Relaxed surfaces of AcSSe (Pnma)

Miller indices refer to the conventional cell with roughly a = 8.6 Å, b = 17.4 Å, c = 4.3 Å. A slab's termination, or an adsorbate's site, needn't be the most stable one. Unless it was free, the lattice is the bulk crystal's, which may come from another functional.

A (201) slab (32 Ac, 32 S and 32 Se atoms), relaxed in r2SCAN with the first 40 atoms held:
96
Lattice="12.1847 0 0 0 17.3645 0 0 0 28.4799" pbc="T T F"
Ac 10.638 1.87 12.62
Ac 10.638 6.813 12.62
S 1.411 1.152 12.748
S 7.561 1.152 12.691
S 1.411 7.531 12.748
S 7.561 7.531 12.691
S 4.452 9.834 12.743
S 10.602 9.834 12.686
Ac 7.627 10.552 12.656
Ac 7.627 15.495 12.656
S 4.452 16.213 12.743
S 10.602 16.213 12.686
Ac 4.386 1.87 12.778
Ac 4.386 6.813 12.778
Ac 1.375 10.552 12.814
Ac 1.375 15.495 12.814
Se 6.246 4.341 13.885
Se 6.103 13.023 13.979
Se 9.399 13.023 13.992
Se 9.304 4.341 14.135
Se 11.827 13.023 14.345
Se 2.842 4.341 14.501
Se 11.731 4.341 14.488
Se 2.699 13.023 14.595
S 4.493 1.152 15.737
Ac 7.57 1.87 15.666
Ac 7.57 6.813 15.666
S 4.493 7.531 15.737
S 7.534 9.834 15.732
Ac 4.559 10.552 15.702
Ac 4.559 15.495 15.702
S 7.534 16.213 15.732
S 10.528 1.152 15.794
Ac 1.319 1.87 15.824
Ac 1.319 6.813 15.824
S 10.528 7.531 15.794
S 1.385 9.834 15.789
S 1.385 16.213 15.789
Ac 10.492 10.552 15.86
Ac 10.492 15.495 15.86
Se 3.622 13.023 7.856
Se 8.666 4.341 8.449
Se 5.941 13.023 8.396
Se 9.39 13.023 8.427
S 10.666 1.144 9.71
S 10.666 7.539 9.71
Ac 10.688 10.477 9.744
Ac 10.688 15.569 9.744
S 4.482 1.148 9.761
Ac 1.477 1.645 9.813
Ac 7.486 1.753 9.846
Ac 7.486 6.929 9.846
Ac 1.477 7.037 9.813
S 4.482 7.535 9.761
S 7.577 9.825 9.791
S 1.478 9.889 9.788
Ac 4.48 10.619 9.791
Ac 4.48 15.428 9.791
S 1.478 16.158 9.788
S 7.577 16.222 9.791
Se 0.16 4.341 10.813
Se 9.231 4.341 10.789
Se 9.326 13.023 10.854
Se 2.64 4.341 10.983
Se 0.242 13.023 10.959
Se 2.654 13.023 11.335
Se 5.864 4.341 11.455
Se 5.863 13.023 11.46
Se 3.083 4.341 17.02
Se 3.081 13.023 17.025
Se 6.292 4.341 17.144
Se 8.703 4.341 17.521
Se 6.305 13.023 17.497
Se 11.805 4.341 17.626
Se 8.786 13.023 17.667
Se 11.899 13.023 17.691
Ac 1.459 10.436 18.634
Ac 1.459 15.611 18.634
S 1.369 1.143 18.689
S 7.468 1.207 18.691
Ac 10.443 1.795 18.736
Ac 4.465 1.937 18.689
Ac 4.465 6.745 18.689
Ac 10.443 6.887 18.736
S 1.369 7.54 18.689
S 7.468 7.476 18.691
S 4.463 9.83 18.719
Ac 7.468 10.327 18.667
Ac 7.468 15.72 18.667
S 4.463 16.217 18.719
S 10.464 9.826 18.77
S 10.464 16.221 18.77
Se 0.28 13.023 20.031
Se 3.004 4.341 20.084
Se 11.74 4.341 20.053
Se 5.323 4.341 20.624

A (201) slab (32 Ac, 32 S and 32 Se atoms), relaxed in r2SCAN with the first 40 atoms held:
96
Lattice="12.1847 0 0 0 17.3645 0 0 0 27.7735" pbc="T T F"
S 1.512 1.152 12.338
Ac 4.588 1.87 12.267
Ac 4.588 6.813 12.267
S 1.512 7.531 12.338
S 4.553 9.834 12.333
Ac 1.577 10.552 12.302
Ac 1.577 15.495 12.302
S 4.553 16.213 12.333
S 7.546 1.152 12.395
Ac 10.521 1.87 12.425
Ac 10.521 6.813 12.425
S 7.546 7.531 12.395
S 10.587 9.834 12.39
S 10.587 16.213 12.39
Ac 7.51 10.552 12.461
Ac 7.51 15.495 12.461
Se 0.197 4.341 13.532
Se 0.054 13.023 13.626
Se 3.349 13.023 13.639
Se 3.254 4.341 13.781
Se 5.777 13.023 13.992
Se 5.682 4.341 14.135
Se 8.978 4.341 14.148
Se 8.835 13.023 14.242
Ac 1.521 1.87 15.313
Ac 1.521 6.813 15.313
Ac 10.695 10.552 15.348
Ac 10.695 15.495 15.348
S 4.479 1.152 15.441
S 10.629 1.152 15.384
S 4.479 7.531 15.441
S 10.629 7.531 15.384
S 1.485 9.834 15.379
S 7.52 9.834 15.436
S 1.485 16.213 15.379
S 7.52 16.213 15.436
Ac 7.454 1.87 15.471
Ac 7.454 6.813 15.471
Ac 4.443 10.552 15.507
Ac 4.443 15.495 15.507
Se 0.831 4.341 7.597
Se 3.146 4.341 8.139
Se 3.359 13.023 8.055
Se 11.639 13.023 8.189
S 4.622 1.144 9.359
S 10.612 1.194 9.428
S 4.622 7.538 9.359
S 10.612 7.489 9.428
S 1.513 9.79 9.432
S 7.617 9.904 9.39
Ac 4.623 10.493 9.391
Ac 4.623 15.554 9.391
S 7.617 16.143 9.39
S 1.513 16.257 9.432
Ac 7.616 1.637 9.453
Ac 1.451 1.791 9.458
Ac 1.451 6.891 9.458
Ac 7.616 7.045 9.453
Ac 10.617 10.505 9.502
Ac 10.617 15.542 9.502
Se 6.346 4.341 10.43
Se 8.797 4.341 10.501
Se 3.225 13.023 10.477
Se 3.204 4.341 10.599
Se 6.362 13.023 10.615
Se 11.934 13.023 10.84
Se 8.798 13.023 10.873
Se 12.033 4.341 11.139
Se 9.183 13.023 16.634
Se 0.233 4.341 16.9
Se 9.281 4.341 16.934
Se 2.669 4.341 17.158
Se 5.827 13.023 17.174
Se 5.806 4.341 17.297
Se 0.234 13.023 17.272
Se 2.685 13.023 17.343
S 7.519 1.107 18.341
Ac 10.599 1.822 18.271
Ac 10.599 6.86 18.271
S 7.519 7.575 18.341
S 10.604 9.876 18.345
Ac 1.415 10.32 18.321
Ac 7.58 10.474 18.316
Ac 7.58 15.573 18.316
Ac 1.415 15.727 18.321
S 10.604 16.171 18.345
S 1.414 1.222 18.384
Ac 4.408 1.811 18.382
Ac 4.408 6.871 18.382
S 1.414 7.461 18.384
S 4.41 9.826 18.415
S 4.41 16.221 18.415
Se 9.577 4.341 19.584
Se 5.886 13.023 19.635
Se 5.673 4.341 19.718
Se 8.201 13.023 20.176

A (010) slab (8 Ac, 8 S and 8 Se atoms), relaxed in r2SCAN:
24
Lattice="4.3231 0 0 0 8.5855 0 0 0 30.8613" pbc="T T F"
S 3.307 1.093 7.864
S 3.178 5.385 7.864
Ac 1.23 3.183 8.636
Ac 0.932 7.475 8.636
Se 1.477 0.995 11.089
Se 3.535 3.332 11.083
Se 0.684 5.288 11.089
Se 2.95 7.625 11.083
Ac 1.202 3.193 13.562
Ac 0.959 7.485 13.562
S 3.281 1.076 14.278
S 3.203 5.369 14.278
S 1.12 3.217 16.583
S 1.042 7.51 16.583
Ac 3.364 1.1 17.299
Ac 3.121 5.393 17.299
Se 1.373 0.961 19.778
Se 3.639 3.298 19.772
Se 0.788 5.254 19.778
Se 2.846 7.591 19.772
Ac 3.391 1.11 22.225
Ac 3.094 5.403 22.225
S 1.145 3.2 22.997
S 1.016 7.493 22.997

A (221) slab (32 Ac, 32 S and 32 Se atoms), relaxed in r2SCAN with the first 48 atoms held:
96
Lattice="12.1847 0 0 -6.0495 18.4022 0 0 0 25.8436" pbc="T T F"
Ac 1.521 3.435 10.774
Ac 1.577 12.625 10.808
Ac 7.454 3.383 10.924
Ac 7.51 12.572 10.957
Se 9.314 0.684 11.15
S 4.479 4.07 11.133
S 10.629 4.089 11.079
S -1.597 13.273 11.128
S 4.553 13.292 11.074
Se 0.054 9.854 11.239
Se 3.349 9.85 11.251
Se 0.187 0.602 11.385
Se 5.777 9.733 11.584
Se 2.614 0.485 11.718
Se 5.91 0.48 11.731
S 1.485 6.264 11.837
Se 8.835 9.65 11.82
S 1.512 15.464 11.841
S 7.52 6.245 11.89
S -4.638 15.445 11.895
Ac -1.49 6.952 12.046
Ac 4.588 16.165 12.012
Ac 4.443 6.9 12.195
Ac -1.663 16.112 12.162
Ac 10.638 2.427 13.649
Ac -1.49 11.616 13.682
Ac 4.386 2.374 13.798
Ac 4.443 11.564 13.831
S 1.485 12.284 13.948
S 1.411 3.062 14.007
S 7.561 3.081 13.953
S 7.52 12.265 14.002
Se 0.197 18.078 14.024
Se 0.282 8.842 14.125
Se 9.171 8.846 14.113
Se 3.254 17.996 14.259
Se 2.71 8.725 14.458
Se -3.207 17.874 14.605
Se 5.682 17.879 14.593
S -1.583 5.256 14.711
Se 5.767 8.642 14.694
S -1.556 14.455 14.716
S 4.452 5.237 14.765
S 4.479 14.436 14.77
Ac 7.627 5.944 14.92
Ac 1.521 15.156 14.887
Ac -4.731 15.104 15.036
Ac 1.375 5.891 15.069
Se 0.289 1.745 8.023
Se 2.745 1.714 8.207
Ac 4.569 4.32 8.231
Ac 10.628 4.4 8.246
S 1.481 5.121 8.217
Ac 4.644 13.695 8.238
S 1.495 14.244 8.245
S 7.586 5.058 8.274
Se 6.351 10.896 8.278
Ac -1.625 13.621 8.316
S -4.588 14.36 8.307
Se -3.401 10.853 8.472
Se 5.751 1.541 8.874
Se 9.261 1.483 8.91
Se -0.338 10.644 8.958
Se 3.201 10.608 8.967
S -1.589 7.18 9.097
S 4.569 16.424 9.065
Ac -4.563 17.267 9.143
S 4.531 7.123 9.173
Ac 1.487 7.829 9.229
S -1.585 16.383 9.162
Ac 7.509 7.9 9.335
Ac 1.37 17.204 9.323
Ac 7.572 1.426 16.509
Ac 7.661 10.525 16.521
Ac 1.409 1.498 16.615
S 4.485 2.147 16.747
S 10.55 2.203 16.671
Ac 1.41 10.461 16.701
S -1.568 11.346 16.682
S 4.462 11.305 16.779
Se 5.82 7.844 16.934
Se -2.815 17.084 16.885
Se 5.83 17.121 16.877
Se 9.329 7.785 16.969
Se 0.248 16.875 17.372
S 1.435 13.369 17.537
Ac -1.528 14.108 17.528
S 1.415 4.206 17.626
S 7.495 4.269 17.57
Ac 4.452 4.927 17.598
Ac 10.512 5.006 17.613
Se 0.151 7.612 17.637
S 7.536 13.484 17.599
Ac 4.387 14.034 17.605
Se 2.681 16.833 17.566
Se 2.607 7.581 17.82

A (111) slab (24 Ac, 24 S and 24 Se atoms), relaxed in r2SCAN with the first 29 atoms held:
72
Lattice="9.6125 0 0 1.9442 17.7887 0 0 0 28.5387" pbc="T T F"
Se 2.381 11.203 12.062
S 10.036 14.457 12.121
S 4.294 7.827 12.55
Se 5.937 2.172 12.677
Ac 9.985 17.394 12.829
S 1.412 5.368 12.995
Ac 7.14 13.53 12.982
Se 3.522 2.077 13.1
Ac 1.463 8.329 13.598
S 7.154 16.495 13.566
Se 8.961 10.842 13.685
Se 0.543 1.918 13.815
Ac 8.041 4.431 13.902
S 4.294 14.054 13.934
Se 5.982 10.683 14.4
S 8.092 7.392 14.505
Ac 4.308 17.019 14.518
Ac 1.463 13.154 14.671
Se 3.567 10.588 14.824
S 5.209 4.933 14.951
Se 7.122 1.557 15.438
S 11.024 16.092 15.38
Ac 2.363 4.055 15.591
Ac 5.196 7.867 15.678
Se 10.05 10.364 15.831
S 8.092 13.619 15.89
S 2.35 6.989 16.319
Se 3.992 1.333 16.446
Ac 8.041 16.556 16.599
Se 1.249 2.974 7.959
S 2.177 15.309 8.5
Ac 0.242 0.31 9.257
S 3.173 6.196 9.389
Ac 9.171 14.368 9.424
Se 1.546 11.718 9.741
Se 2.567 2.516 9.931
S 9.052 17.358 9.892
Ac 3.108 8.967 10.036
Ac 10.119 5.238 10.23
Se 7.845 11.458 10.322
S 6.328 14.873 10.287
S 10.019 8.165 10.807
Se 5.468 11.278 10.776
Ac 3.506 13.985 10.836
Ac 6.314 17.734 10.956
S 7.231 5.747 11.222
S 3.382 16.903 11.617
Se 9.055 2.387 11.667
Ac 4.378 4.943 11.746
Ac 7.245 8.713 11.985
S 9.084 4.538 16.738
Ac 5.117 12.766 16.692
Se 1.6 1.263 16.809
S 5.16 15.686 17.131
Ac 6.061 3.707 17.491
S 2.389 13.322 17.512
Ac 9.017 7.521 17.645
Se 7.015 10.221 17.566
Se 8.006 1.141 17.844
S 6.13 6.559 18.182
Se 4.063 9.899 18.254
Ac 9.37 12.374 18.325
Ac 2.302 16.268 18.312
S 3.351 4.122 18.515
Se 1.665 9.766 18.751
S 9.237 15.211 18.932
Ac 3.226 7.005 19.149
Ac 0.65 3.219 19.233
Se 7.998 9.839 19.698
S 10.206 6.061 19.922
Se 1.716 0.486 20.429
Se 8.971 0.671 20.612
